Relaxed structures from a DFT study of the etch step (*Si)(*SiH)SiCl2 → the surface without it + SiCl2(g) (SiCl2 leaving; once the site has reacted with 1 HCl) on Si(110), with one H on each top Si atom

They can include metastable forms, forms that only their symmetry keeps from distorting, and reference structures, such as a clean host or a free molecule. Many lattices were held, and may come from another functional. Learned potentials proposed many of the starting structures, and made any amorphous part.

A slab (2 Cl, 24 H and 60 Si atoms), relaxed in r2SCAN+rVV10 with the first 24 atoms held:
86
Lattice="11.531 0 0 0 10.8715 0 0 0 25" pbc="T T F"
H 0 0.874 6
H 3.844 0.874 6
H 7.687 0.874 6
H 1.922 3.203 6
H 5.766 3.203 6
H 9.609 3.203 6
H 0 6.309 6
H 3.844 6.309 6
H 7.687 6.309 6
H 1.922 8.639 6
H 5.766 8.639 6
H 9.609 8.639 6
Si 0 0 7.214
Si 3.844 0 7.214
Si 7.687 0 7.214
Si 1.922 4.077 7.214
Si 5.766 4.077 7.214
Si 9.609 4.077 7.214
Si 0 5.436 7.214
Si 3.844 5.436 7.214
Si 7.687 5.436 7.214
Si 1.922 9.513 7.214
Si 5.766 9.513 7.214
Si 9.609 9.513 7.214
Si 0.018 1.376 9.109
Si 3.851 1.363 9.139
Si 7.67 1.368 9.123
Si 1.935 2.723 9.124
Si 9.606 2.698 9.109
Si 3.848 6.78 9.141
Si 7.674 6.788 9.117
Si 11.528 6.796 9.115
Si 1.927 8.147 9.12
Si 5.757 8.156 9.125
Si 9.601 8.155 9.123
Si 5.762 2.736 9.175
Si 0.025 0.033 11.021
Si 9.602 4.044 11.02
Si 7.691 5.404 11.015
Si 11.52 5.396 10.997
Si 1.933 9.521 11.021
Si 5.75 9.53 11.032
Si 9.617 9.603 10.977
Si 3.837 0.024 11.076
Si 7.66 0.036 11.052
Si 1.926 4.052 11.061
Si 3.847 5.406 11.063
Si 5.758 4.046 11.174
Si 11.506 6.826 12.831
Si 7.788 6.91 12.786
Si 1.925 8.091 12.873
Si 5.797 8.126 12.903
Si 9.666 8.265 12.859
Si 7.663 1.35 13.021
Si 11.521 1.356 12.966
Si 1.905 2.718 13.01
Si 9.59 2.706 12.955
Si 3.875 6.762 12.969
Si 3.8 1.296 13.081
Si 5.716 2.676 13.172
H 6.514 5.054 14.474
Si 7.873 5.672 14.717
Si 9.622 4.142 14.803
Si 11.474 5.548 14.755
Si 1.846 9.363 14.8
Si 5.795 9.408 14.843
Si 9.621 9.51 14.848
Si 1.8 4.172 14.862
Si 3.796 10.605 14.875
Si 0.018 10.829 14.852
Si 7.677 10.808 14.894
Si 3.753 5.483 14.954
Si 5.358 3.791 15.314
H 7.77 6.533 15.921
H 11.443 6.416 15.97
H 1.782 8.483 16.004
H 5.826 8.506 16.034
H 9.649 8.572 16.009
H 0.084 0.805 16.08
H 7.658 0.791 16.119
H 1.552 3.383 16.095
H 9.652 3.355 16.066
H 3.693 6.398 16.133
H 3.72 0.268 16.248
Cl 4.117 2.6 16.525
Cl 6.83 3.85 16.816

A slab (2 Cl, 24 H and 60 Si atoms), relaxed in r2SCAN+rVV10 with the first 24 atoms held:
86
Lattice="11.531 0 0 0 10.8715 0 0 0 25" pbc="T T F"
H 0 0.874 6
H 3.844 0.874 6
H 7.687 0.874 6
H 1.922 3.203 6
H 5.766 3.203 6
H 9.609 3.203 6
H 0 6.309 6
H 3.844 6.309 6
H 7.687 6.309 6
H 1.922 8.639 6
H 5.766 8.639 6
H 9.609 8.639 6
Si 0 0 7.214
Si 3.844 0 7.214
Si 7.687 0 7.214
Si 1.922 4.077 7.214
Si 5.766 4.077 7.214
Si 9.609 4.077 7.214
Si 0 5.436 7.214
Si 3.844 5.436 7.214
Si 7.687 5.436 7.214
Si 1.922 9.513 7.214
Si 5.766 9.513 7.214
Si 9.609 9.513 7.214
Si 0.004 1.336 9.137
Si 3.854 1.35 9.125
Si 7.694 1.352 9.144
Si 1.923 2.7 9.116
Si 5.777 2.704 9.112
Si 9.617 2.71 9.132
Si 3.837 6.829 9.078
Si 7.685 6.788 9.142
Si 11.513 6.81 9.129
Si 1.911 8.159 9.122
Si 5.779 8.162 9.132
Si 9.581 8.177 9.15
Si 3.842 5.45 10.939
Si 1.925 4.071 11.015
Si 5.74 4.084 10.998
Si 9.617 4.077 11.045
Si 0.008 5.436 11.035
Si 0.004 10.817 11.046
Si 3.87 10.845 11.033
Si 7.647 0.099 11.146
Si 7.685 5.417 11.067
Si 1.958 9.475 11.066
Si 5.799 9.503 11.072
Si 9.567 9.533 11.095
Si 3.813 1.348 12.924
Si 11.478 1.315 12.936
Si 1.866 2.643 12.887
Si 3.952 6.677 12.921
Si 9.603 2.741 12.976
Si 5.525 2.965 13.048
Si 7.726 6.743 13.023
Si 0.07 6.79 12.956
Si 2.019 8.082 12.98
Si 5.81 8.118 12.989
Si 9.644 8.133 13.003
Si 7.553 1.56 13.094
Si 4.319 4.782 14.32
Si 2.155 3.973 14.774
Si 0.297 5.417 14.841
Si 3.844 10.867 14.849
Si 7.657 0.042 14.896
Si 9.915 4.075 14.878
Si 1.947 9.494 14.86
Si 5.764 9.522 14.876
Si 9.592 9.563 14.872
Si 0.02 10.842 14.855
Si 8.11 5.55 15.044
H 6.993 4.634 15.6
H 4.955 5.272 15.567
H 2.128 3.125 16.004
H 0.055 0.847 16.064
H 3.85 0.869 16.061
H 9.92 3.179 16.068
H 0.283 6.27 16.068
H 8.305 6.541 16.137
H 1.95 8.657 16.099
H 5.762 8.67 16.105
H 9.555 8.74 16.118
H 7.661 0.812 16.177
Si 6.229 3.737 17.205
Cl 8.009 3.232 18.194
Cl 5.738 5.51 18.217
